Relaxed structures from a DFT study of Y on Mo's site beside a vacancy of S in free-standing monolayer 2H-MoS2

They can include metastable forms and reference structures, such as a clean host or a free molecule. Learned potentials proposed many of the starting structures, and made any amorphous part.

A slab (Mo35S71Y, charge +1), relaxed in HSE06:
107
Lattice="18.902 0 0 -9.451 16.3696 0 0 0 19" pbc="T T F"
S 1.622 4.727 7.724
S 0.007 1.939 7.825
S -1.634 4.669 7.761
S -0.001 7.384 7.841
S 3.128 1.733 7.898
S 15.747 1.792 7.902
S 4.74 4.525 7.926
S 14.144 4.538 7.925
S -3.184 7.315 7.893
S 3.189 7.331 7.902
S -4.734 10.002 7.949
S -1.577 10.044 7.908
S 1.597 10.052 7.917
S 0.015 12.754 7.939
S -4.654 15.401 7.949
S 6.279 1.829 7.954
S 9.44 1.831 7.967
S 12.59 1.822 7.954
S 7.869 4.544 7.969
S 11.007 4.547 7.964
S 6.313 7.274 7.97
S 9.44 7.27 7.984
S 12.574 7.275 7.954
S 4.749 10.022 7.973
S 7.883 10.005 8.017
S 11.003 10.001 8.008
S -6.303 12.704 8.023
S -3.134 12.724 7.952
S 3.167 12.745 7.97
S 4.714 15.447 8
S -1.556 15.467 7.952
S 1.577 15.471 7.96
S 6.324 12.729 8.051
S 9.455 12.747 8.094
S -7.826 15.419 8.151
S 7.904 15.456 8.191
Mo 1.499 2.972 9.197
Mo -1.568 2.913 9.272
Mo -0.008 5.522 9.329
Mo -3.151 5.484 9.425
Mo 3.14 5.485 9.423
Mo -1.58 8.212 9.428
Mo 1.58 8.216 9.434
Mo 6.32 0 9.502
Mo 9.453 0.009 9.509
Mo 12.584 0.017 9.517
Mo 4.656 2.713 9.464
Mo 7.852 2.727 9.515
Mo 11.024 2.733 9.514
Mo 14.194 2.727 9.476
Mo 6.279 5.444 9.506
Mo 9.44 5.448 9.525
Mo 12.599 5.455 9.496
Mo 4.726 8.189 9.501
Mo 7.871 8.169 9.543
Mo 11.021 8.167 9.532
Mo 14.175 8.179 9.483
Mo -3.137 10.904 9.489
Mo 0.006 10.925 9.472
Mo 3.151 10.921 9.507
Mo 12.624 10.871 9.537
Mo -4.677 13.609 9.533
Mo -1.557 13.64 9.498
Mo 1.577 13.647 9.508
Mo -6.182 16.257 9.521
Mo 6.294 10.89 9.563
Mo 9.446 10.896 9.591
Mo 4.704 13.635 9.559
Mo 6.265 16.344 9.565
Mo -7.825 13.552 9.651
Mo 7.853 13.616 9.659
Y 0.084 0.275 10.065
S 2.805 1.815 10.904
S -1.504 4.588 10.921
S 1.493 4.583 10.906
S -0.004 7.282 10.944
S 6.233 1.83 11.039
S 15.929 1.916 10.959
S 4.655 4.526 11.01
S 14.209 4.552 11.01
S -3.127 7.273 10.996
S 3.12 7.271 11.004
S -1.557 9.989 11.016
S 1.563 9.995 11.022
S 0.006 12.724 11.044
S 9.44 1.825 11.06
S 12.624 1.842 11.055
S 7.851 4.539 11.065
S 11.032 4.547 11.061
S 6.273 7.253 11.066
S 9.449 7.252 11.084
S 12.62 7.258 11.055
S -4.685 9.964 11.056
S 4.694 9.98 11.076
S 7.86 9.964 11.117
S 11.047 9.962 11.1
S -6.2 12.631 11.116
S -3.099 12.7 11.061
S 3.118 12.721 11.079
S 6.237 12.676 11.136
S -4.614 15.429 11.086
S -1.556 15.461 11.052
S 1.563 15.467 11.061
S 4.655 15.473 11.091
S 9.466 12.68 11.18
S -7.573 15.279 11.264
S 7.654 15.378 11.276

A slab (Mo35S71Y, net moment 1 μB), relaxed in HSE06:
107
Lattice="18.902 0 0 -9.451 16.3696 0 0 0 19" pbc="T T F"
S 0.01 1.98 7.808
S -1.619 4.675 7.794
S 1.626 4.687 7.793
S 3.173 1.779 7.901
S 15.732 1.782 7.909
S 4.748 4.549 7.941
S 14.155 4.55 7.941
S -3.175 7.317 7.924
S 3.178 7.321 7.926
S 0.002 7.359 7.885
S -1.579 10.035 7.939
S 1.582 10.036 7.94
S 6.31 1.825 7.958
S 9.45 1.829 7.974
S 12.592 1.824 7.962
S 7.882 4.552 7.975
S 11.019 4.551 7.975
S 6.316 7.282 7.975
S 9.451 7.278 7.992
S 12.587 7.281 7.973
S -4.728 10.005 7.973
S 4.731 10.007 7.975
S 7.886 10.006 8.011
S 11.017 10.005 8.009
S -6.276 12.697 8.012
S -3.137 12.728 7.97
S 0.001 12.743 7.957
S 3.139 12.729 7.972
S 6.279 12.701 8.013
S -4.666 15.427 7.967
S 4.667 15.429 7.975
S -1.558 15.462 7.963
S 1.56 15.463 7.965
S 9.452 12.749 8.067
S -7.802 15.389 8.054
S 7.801 15.404 8.059
Mo -1.567 2.899 9.293
Mo 1.567 2.908 9.273
Mo 0.001 5.505 9.381
Mo 6.33 0.003 9.512
Mo 9.451 0.006 9.518
Mo 12.571 0.004 9.517
Mo 4.704 2.728 9.476
Mo 7.87 2.733 9.52
Mo 11.03 2.733 9.521
Mo 14.197 2.731 9.482
Mo -3.149 5.487 9.452
Mo 3.149 5.492 9.454
Mo 6.297 5.458 9.512
Mo 9.451 5.455 9.531
Mo 12.605 5.457 9.512
Mo -4.722 8.185 9.509
Mo -1.577 8.207 9.465
Mo 1.58 8.208 9.466
Mo 4.725 8.187 9.512
Mo 7.876 8.178 9.543
Mo 11.027 8.178 9.542
Mo -6.28 10.883 9.549
Mo -3.138 10.91 9.514
Mo 0.001 10.92 9.497
Mo 3.14 10.912 9.516
Mo -4.685 13.622 9.539
Mo -1.563 13.642 9.515
Mo 1.564 13.642 9.517
Mo 4.687 13.623 9.542
Mo -6.21 16.327 9.519
Mo 6.212 16.328 9.528
Mo 6.283 10.886 9.551
Mo 9.452 10.905 9.575
Mo -7.801 13.583 9.601
Mo 7.804 13.586 9.603
Y 0.01 0.184 9.789
S 2.973 1.871 10.948
S 1.518 4.566 10.947
S 15.907 1.86 10.957
S 4.689 4.543 11.026
S 14.212 4.548 11.028
S -1.515 4.564 10.952
S -3.128 7.272 11.028
S 0.001 7.274 10.984
S 3.13 7.275 11.031
S -1.561 9.993 11.044
S 1.562 9.994 11.046
S 6.268 1.833 11.052
S 9.449 1.826 11.067
S 12.629 1.835 11.055
S 7.864 4.547 11.07
S 11.037 4.547 11.07
S 6.285 7.263 11.072
S 9.452 7.263 11.088
S 12.618 7.263 11.07
S -4.693 9.978 11.076
S 4.696 9.981 11.079
S 7.865 9.982 11.106
S 11.039 9.982 11.105
S -6.221 12.669 11.114
S -3.113 12.717 11.077
S 0 12.725 11.062
S 3.114 12.717 11.079
S 6.225 12.672 11.117
S 9.453 12.724 11.126
S -4.648 15.458 11.078
S -1.56 15.463 11.067
S 1.557 15.463 11.069
S 4.646 15.456 11.083
S -7.648 15.354 11.206
S 7.653 15.363 11.207

A slab (Mo35S71Y, charge +1), relaxed in r2SCAN+rVV10:
107
Lattice="19.0338 0 0 -9.5169 16.4837 0 0 0 19" pbc="T T F"
S 1.631 4.75 7.729
S 0.004 1.935 7.847
S -1.643 4.688 7.768
S -0.003 7.419 7.848
S 3.173 1.751 7.876
S 6.334 1.843 7.94
S 15.84 1.808 7.903
S 4.779 4.565 7.912
S 14.243 4.577 7.924
S -3.203 7.365 7.895
S 3.207 7.382 7.895
S -4.765 10.072 7.947
S -1.588 10.109 7.909
S 1.602 10.116 7.913
S -3.156 12.813 7.948
S 0.011 12.839 7.934
S -4.688 15.512 7.941
S -1.566 15.574 7.944
S 9.51 1.845 7.959
S 12.678 1.84 7.953
S 7.93 4.58 7.96
S 11.087 4.581 7.96
S 6.359 7.329 7.957
S 9.51 7.325 7.976
S 12.665 7.328 7.951
S 4.777 10.09 7.96
S 7.942 10.078 8.002
S 11.084 10.073 7.998
S -6.335 12.79 8.007
S 3.182 12.833 7.96
S 6.354 12.817 8.025
S 1.584 15.579 7.952
S 4.739 15.557 7.986
S 9.521 12.841 8.079
S -7.879 15.52 8.122
S 7.944 15.562 8.141
Mo 1.547 2.969 9.199
Mo -1.593 2.912 9.299
Mo -0.009 5.545 9.347
Mo -3.177 5.524 9.435
Mo 3.167 5.525 9.423
Mo -1.591 8.265 9.44
Mo 1.591 8.269 9.44
Mo 6.366 0.004 9.499
Mo 9.518 0.01 9.51
Mo 12.668 0.014 9.518
Mo 4.701 2.735 9.459
Mo 7.911 2.749 9.513
Mo 11.099 2.754 9.518
Mo 14.29 2.753 9.486
Mo 6.329 5.488 9.502
Mo 9.508 5.491 9.525
Mo 12.686 5.496 9.503
Mo 4.76 8.247 9.498
Mo 7.926 8.231 9.539
Mo 11.1 8.23 9.534
Mo 14.274 8.238 9.491
Mo -6.324 10.951 9.54
Mo -3.159 10.982 9.496
Mo 0.005 10.999 9.478
Mo 3.17 10.995 9.505
Mo -4.713 13.708 9.534
Mo -1.57 13.737 9.501
Mo 1.585 13.743 9.508
Mo -6.227 16.392 9.514
Mo 6.338 10.969 9.553
Mo 9.514 10.977 9.584
Mo -7.86 13.656 9.637
Mo 4.736 13.73 9.551
Mo 7.886 13.704 9.638
Mo 6.292 16.47 9.557
Y 0.056 0.241 9.999
S 2.863 1.834 10.921
S -1.528 4.609 10.942
S 1.522 4.603 10.913
S 6.282 1.846 11.045
S 16.014 1.901 10.987
S 4.697 4.561 11.013
S 14.305 4.59 11.029
S -3.15 7.325 11.015
S -0.002 7.325 10.963
S 3.148 7.321 11.013
S -1.568 10.059 11.032
S 1.575 10.063 11.034
S 9.505 1.839 11.071
S 12.708 1.853 11.066
S 7.907 4.575 11.072
S 11.107 4.581 11.074
S 6.32 7.308 11.071
S 9.514 7.309 11.092
S 12.705 7.313 11.069
S -4.721 10.039 11.07
S 7.916 10.042 11.118
S 11.119 10.04 11.109
S 4.73 10.052 11.079
S -6.247 12.729 11.127
S -3.124 12.795 11.072
S 0.005 12.814 11.055
S 3.141 12.81 11.083
S 6.277 12.766 11.136
S -4.655 15.549 11.087
S -1.57 15.572 11.061
S 1.571 15.574 11.071
S 4.689 15.579 11.097
S 9.525 12.789 11.166
S -7.643 15.41 11.264
S 7.713 15.479 11.271

A slab (Mo35S71Y, charge +1), relaxed in rev-vdW-DF2:
107
Lattice="19.0201 0 0 -9.5101 16.4719 0 0 0 19" pbc="T T F"
S 1.628 4.749 7.723
S 0.004 1.949 7.814
S -1.642 4.683 7.764
S -0.002 7.418 7.838
S 3.161 1.75 7.876
S 6.324 1.84 7.94
S 12.664 1.836 7.944
S 15.831 1.812 7.891
S 4.77 4.556 7.914
S 14.232 4.571 7.917
S 12.653 7.321 7.941
S -3.201 7.356 7.885
S 3.205 7.376 7.892
S -4.761 10.063 7.936
S -1.585 10.102 7.9
S 1.606 10.112 7.908
S -3.152 12.803 7.94
S 0.015 12.832 7.929
S -4.682 15.499 7.932
S -1.564 15.563 7.939
S 1.586 15.568 7.949
S 9.499 1.843 7.956
S 7.918 4.574 7.958
S 11.075 4.577 7.953
S 6.352 7.322 7.956
S 9.499 7.318 7.971
S 4.777 10.085 7.959
S 7.932 10.07 7.999
S 11.072 10.065 7.99
S -6.336 12.783 8.002
S 3.186 12.827 7.958
S 6.359 12.813 8.031
S 4.746 15.551 7.988
S 9.515 12.83 8.071
S -7.881 15.516 8.126
S 7.962 15.563 8.159
Mo 1.527 2.965 9.21
Mo -1.594 2.902 9.302
Mo -0.01 5.543 9.348
Mo -3.173 5.517 9.44
Mo 3.158 5.52 9.434
Mo -1.59 8.259 9.443
Mo 1.59 8.263 9.447
Mo 6.36 0.001 9.508
Mo 9.512 0.009 9.518
Mo 12.661 0.018 9.526
Mo 4.689 2.726 9.471
Mo 7.901 2.745 9.524
Mo 14.275 2.746 9.49
Mo 11.09 2.751 9.525
Mo 6.319 5.481 9.514
Mo 9.498 5.485 9.533
Mo 12.675 5.492 9.505
Mo 4.755 8.241 9.509
Mo 7.919 8.224 9.548
Mo 11.09 8.222 9.538
Mo 14.263 8.229 9.493
Mo 12.701 10.94 9.54
Mo -3.157 10.972 9.498
Mo 0.006 10.992 9.483
Mo 3.171 10.99 9.515
Mo -4.709 13.696 9.538
Mo -1.567 13.726 9.506
Mo 1.587 13.734 9.517
Mo -6.222 16.373 9.518
Mo 6.336 10.962 9.566
Mo 9.505 10.969 9.592
Mo -7.867 13.643 9.646
Mo 4.736 13.725 9.563
Mo 6.31 16.467 9.569
Mo 7.899 13.711 9.651
Y 0.093 0.292 10.026
S 2.838 1.826 10.935
S 1.512 4.6 10.935
S 16.002 1.923 11.001
S -1.521 4.604 10.956
S 4.688 4.554 11.036
S 14.292 4.585 11.043
S -3.148 7.317 11.03
S -0.004 7.32 10.979
S 3.141 7.316 11.035
S -1.568 10.051 11.047
S 6.273 1.84 11.068
S 9.497 1.837 11.091
S 12.697 1.853 11.087
S 7.899 4.57 11.094
S 11.099 4.578 11.091
S 6.313 7.302 11.094
S 9.507 7.302 11.111
S 12.696 7.307 11.084
S -4.716 10.028 11.084
S 4.727 10.046 11.102
S 7.91 10.033 11.14
S 11.114 10.031 11.123
S 1.574 10.057 11.053
S -6.241 12.713 11.139
S -3.121 12.782 11.088
S 0.007 12.804 11.073
S 3.141 12.803 11.107
S -4.651 15.53 11.108
S -1.569 15.558 11.081
S 1.573 15.564 11.091
S 4.693 15.575 11.115
S 6.281 12.764 11.156
S 9.524 12.772 11.193
S -7.635 15.386 11.271
S 7.728 15.492 11.277

A slab (Mo35S71Y, net moment 1 μB), relaxed in rev-vdW-DF2:
107
Lattice="19.0201 0 0 -9.5101 16.4719 0 0 0 19" pbc="T T F"
S 0.001 1.993 7.821
S -1.641 4.683 7.811
S 1.639 4.701 7.8
S 3.202 1.801 7.89
S 15.815 1.82 7.893
S 4.779 4.582 7.94
S 14.238 4.584 7.942
S -3.193 7.355 7.926
S 0 7.389 7.887
S 3.195 7.361 7.927
S -1.586 10.088 7.936
S 1.592 10.091 7.938
S -4.679 15.523 7.949
S 6.351 1.841 7.953
S 9.508 1.843 7.97
S 12.662 1.839 7.956
S 7.93 4.584 7.974
S 11.085 4.584 7.973
S 6.353 7.33 7.974
S 9.508 7.326 7.99
S 12.664 7.328 7.971
S -4.753 10.061 7.966
S 4.758 10.068 7.973
S 7.932 10.071 8.003
S 11.083 10.07 8.002
S -6.306 12.769 7.992
S -3.15 12.802 7.959
S 0.005 12.817 7.951
S 3.159 12.807 7.964
S 6.312 12.777 8.002
S 9.513 12.833 8.049
S -7.832 15.483 8.034
S 4.699 15.538 7.969
S 7.853 15.495 8.047
S -1.561 15.556 7.952
S 1.569 15.558 7.956
Mo -1.592 2.88 9.322
Mo 1.57 2.896 9.296
Mo -0.001 5.52 9.402
Mo 6.377 0.002 9.521
Mo 9.51 0.005 9.531
Mo 12.644 0.008 9.528
Mo 4.734 2.747 9.493
Mo 7.919 2.752 9.537
Mo 11.095 2.753 9.538
Mo 14.274 2.75 9.501
Mo -3.172 5.519 9.479
Mo 3.169 5.521 9.477
Mo 6.336 5.494 9.533
Mo 12.679 5.496 9.531
Mo -4.752 8.234 9.528
Mo -1.587 8.25 9.486
Mo 4.752 8.237 9.532
Mo 1.588 8.251 9.487
Mo -3.156 10.975 9.528
Mo 0.002 10.984 9.513
Mo 3.16 10.98 9.533
Mo -4.711 13.706 9.543
Mo -1.57 13.725 9.526
Mo 1.576 13.727 9.53
Mo -6.238 16.439 9.511
Mo 6.27 16.462 9.529
Mo 9.508 5.493 9.55
Mo 7.923 8.235 9.561
Mo 11.095 8.234 9.558
Mo -6.317 10.951 9.558
Mo 6.323 10.957 9.565
Mo 9.508 10.983 9.585
Mo -7.84 13.666 9.598
Mo 4.717 13.712 9.551
Mo 7.849 13.69 9.601
Y 0.028 0.172 9.754
S 2.998 1.863 10.983
S 15.984 1.886 11.001
S -1.531 4.575 10.988
S 1.532 4.575 10.983
S 0 7.304 11.024
S 6.308 1.841 11.085
S 9.506 1.836 11.104
S 12.699 1.844 11.092
S 4.721 4.57 11.067
S 7.913 4.576 11.11
S 11.102 4.578 11.11
S 14.29 4.578 11.07
S -3.149 7.317 11.071
S 3.148 7.317 11.073
S 6.324 7.313 11.112
S 9.51 7.314 11.126
S 12.694 7.314 11.11
S -4.722 10.042 11.111
S 4.726 10.047 11.116
S -1.57 10.052 11.081
S 1.572 10.054 11.083
S 7.916 10.054 11.14
S 11.106 10.054 11.135
S -6.257 12.749 11.138
S -3.133 12.797 11.106
S 0.002 12.803 11.095
S 3.137 12.801 11.113
S 6.268 12.762 11.143
S 9.517 12.822 11.145
S -4.674 15.556 11.099
S -1.568 15.557 11.099
S 1.568 15.558 11.103
S 4.685 15.567 11.101
S -7.689 15.456 11.198
S 7.719 15.482 11.2

A slab (Mo35S71Y, charge -1), relaxed in rev-vdW-DF2:
107
Lattice="19.0201 0 0 -9.5101 16.4719 0 0 0 19" pbc="T T F"
S 0 2.049 7.812
S 3.199 1.815 7.93
S 15.821 1.815 7.931
S -1.639 4.702 7.864
S 1.639 4.702 7.864
S 0 7.396 7.947
S 6.357 1.836 8.001
S 9.51 1.839 8.022
S 12.664 1.836 8.001
S 4.775 4.588 7.994
S 7.931 4.584 8.028
S 11.089 4.584 8.028
S 14.245 4.587 7.994
S 6.351 7.329 8.032
S 9.51 7.325 8.047
S 12.669 7.329 8.032
S -3.191 7.36 7.987
S 3.191 7.36 7.987
S -4.75 10.061 8.027
S -1.587 10.089 7.999
S 1.587 10.089 7.999
S 4.75 10.061 8.027
S -6.299 12.76 8.04
S -3.149 12.799 8.015
S 0 12.813 8.009
S 3.149 12.799 8.015
S 6.3 12.76 8.04
S -7.808 15.457 8.023
S -4.679 15.525 7.998
S 4.679 15.525 7.998
S 7.807 15.457 8.023
S -1.562 15.552 8.006
S 1.562 15.552 8.006
S 7.929 10.065 8.056
S 11.091 10.065 8.056
S 9.51 12.815 8.077
Mo -1.568 2.887 9.355
Mo 1.569 2.887 9.354
Mo 4.739 2.746 9.538
Mo 14.281 2.746 9.538
Mo -3.168 5.522 9.535
Mo 0 5.529 9.458
Mo 3.168 5.522 9.535
Mo -1.586 8.253 9.549
Mo 1.586 8.252 9.549
Mo -6.261 16.448 9.541
Mo 6.261 16.448 9.541
Mo 6.377 0.001 9.57
Mo 9.51 0.001 9.584
Mo 12.643 0.001 9.57
Y 0 0.158 9.628
Mo 7.921 2.749 9.588
Mo 11.099 2.749 9.588
Mo 6.336 5.493 9.586
Mo 9.51 5.491 9.604
Mo 12.684 5.493 9.587
Mo -4.749 8.236 9.59
Mo 4.749 8.236 9.59
Mo 7.923 8.233 9.615
Mo 11.097 8.233 9.615
Mo -6.315 10.953 9.614
Mo -3.156 10.977 9.589
Mo 0 10.984 9.574
Mo 3.156 10.977 9.589
Mo 6.315 10.953 9.614
Mo 9.51 10.981 9.629
Mo -7.855 13.676 9.619
Mo -4.713 13.707 9.591
Mo -1.573 13.724 9.584
Mo 1.573 13.724 9.584
Mo 4.713 13.707 9.591
Mo 7.855 13.676 9.619
S 3.019 1.871 11.02
S 16.001 1.871 11.02
S -1.524 4.567 11.041
S 1.524 4.567 11.041
S 6.309 1.838 11.134
S 12.711 1.838 11.134
S 4.723 4.566 11.119
S 14.298 4.566 11.119
S -3.147 7.314 11.133
S 0 7.306 11.086
S 3.147 7.314 11.133
S -1.572 10.055 11.144
S 1.572 10.055 11.144
S -4.696 15.564 11.135
S 4.696 15.564 11.135
S 9.51 1.834 11.153
S 7.914 4.572 11.161
S 11.106 4.572 11.161
S 6.325 7.311 11.167
S 9.51 7.312 11.18
S 12.695 7.311 11.167
S -4.725 10.047 11.172
S 4.725 10.047 11.172
S 7.916 10.059 11.188
S 11.104 10.059 11.188
S -6.277 12.77 11.179
S -3.141 12.803 11.163
S 0 12.805 11.153
S 3.141 12.803 11.163
S 6.277 12.77 11.179
S 9.51 12.829 11.176
S -7.744 15.498 11.186
S 7.744 15.499 11.186
S -1.572 15.558 11.153
S 1.572 15.558 11.153

A slab (Mo35S71Y, charge -2, net moment 1 μB), relaxed in rev-vdW-DF2:
107
Lattice="19.0201 0 0 -9.5101 16.4719 0 0 0 19" pbc="T T F"
S 0 2.02 7.797
S 3.19 1.818 7.936
S 15.832 1.817 7.939
S -1.627 4.681 7.866
S 1.629 4.679 7.866
S 0 7.39 7.944
S 6.351 1.835 8.002
S 9.511 1.838 8.021
S 12.671 1.835 8.003
S 4.768 4.586 7.992
S 7.93 4.581 8.025
S 11.092 4.581 8.026
S 14.253 4.585 7.993
S 6.347 7.328 8.024
S 9.511 7.325 8.039
S 12.674 7.327 8.025
S -3.185 7.356 7.982
S 3.186 7.356 7.981
S -4.748 10.064 8.017
S -1.586 10.089 7.992
S 1.586 10.089 7.992
S 4.748 10.064 8.017
S 7.927 10.067 8.043
S 11.094 10.067 8.043
S -6.306 12.772 8.025
S -3.151 12.803 8.008
S 0 12.815 8.003
S 3.152 12.803 8.009
S 6.305 12.771 8.026
S -7.811 15.465 7.982
S -4.693 15.531 7.993
S 4.692 15.53 7.995
S 7.81 15.465 7.985
S -1.566 15.553 8.004
S 1.567 15.553 8.005
S 9.51 12.817 8.06
Mo -1.554 2.872 9.37
Mo 1.556 2.871 9.37
Mo 4.735 2.748 9.539
Mo 14.287 2.747 9.54
Mo -3.16 5.52 9.531
Mo 0.001 5.527 9.459
Mo 3.161 5.52 9.53
Mo -1.584 8.253 9.543
Mo 1.585 8.253 9.543
Mo -6.271 16.455 9.539
Mo 6.271 16.452 9.54
Mo 9.51 -0.001 9.581
Y 0.001 0.126 9.619
Mo 7.92 2.747 9.585
Mo 11.102 2.747 9.586
Mo 6.333 5.493 9.581
Mo 9.511 5.491 9.598
Mo 12.688 5.493 9.582
Mo -4.745 8.238 9.581
Mo 4.745 8.238 9.581
Mo 7.922 8.235 9.604
Mo 11.099 8.235 9.604
Mo -6.314 10.96 9.6
Mo -3.156 10.979 9.58
Mo 0 10.986 9.568
Mo 3.156 10.979 9.58
Mo 6.314 10.96 9.601
Mo 9.51 10.982 9.613
Mo -7.866 13.68 9.603
Mo -4.719 13.711 9.582
Mo -1.574 13.724 9.578
Mo 1.574 13.724 9.578
Mo 4.718 13.71 9.583
Mo 7.865 13.679 9.604
Mo -3.141 16.469 9.568
Mo 3.141 16.469 9.569
S 3.021 1.864 11.024
S 16.003 1.862 11.025
S -1.519 4.563 11.045
S 1.521 4.564 11.045
S 6.306 1.835 11.131
S 12.715 1.836 11.133
S 4.718 4.569 11.116
S 14.303 4.569 11.117
S -3.144 7.315 11.126
S 0 7.308 11.082
S 3.145 7.315 11.126
S -1.572 10.057 11.136
S 1.573 10.057 11.136
S 0 12.805 11.147
S -4.711 15.563 11.131
S -1.576 15.556 11.148
S 1.576 15.556 11.149
S 4.71 15.561 11.133
S 9.51 1.832 11.15
S 7.913 4.573 11.155
S 11.108 4.573 11.156
S 6.323 7.314 11.156
S 9.51 7.317 11.169
S 12.697 7.314 11.157
S -4.727 10.053 11.16
S 4.727 10.052 11.16
S 7.916 10.064 11.172
S 11.105 10.064 11.172
S -6.288 12.779 11.167
S -3.146 12.805 11.154
S 3.145 12.804 11.154
S 6.288 12.778 11.168
S 9.511 12.83 11.159
S -7.756 15.496 11.203
S 7.756 15.494 11.203
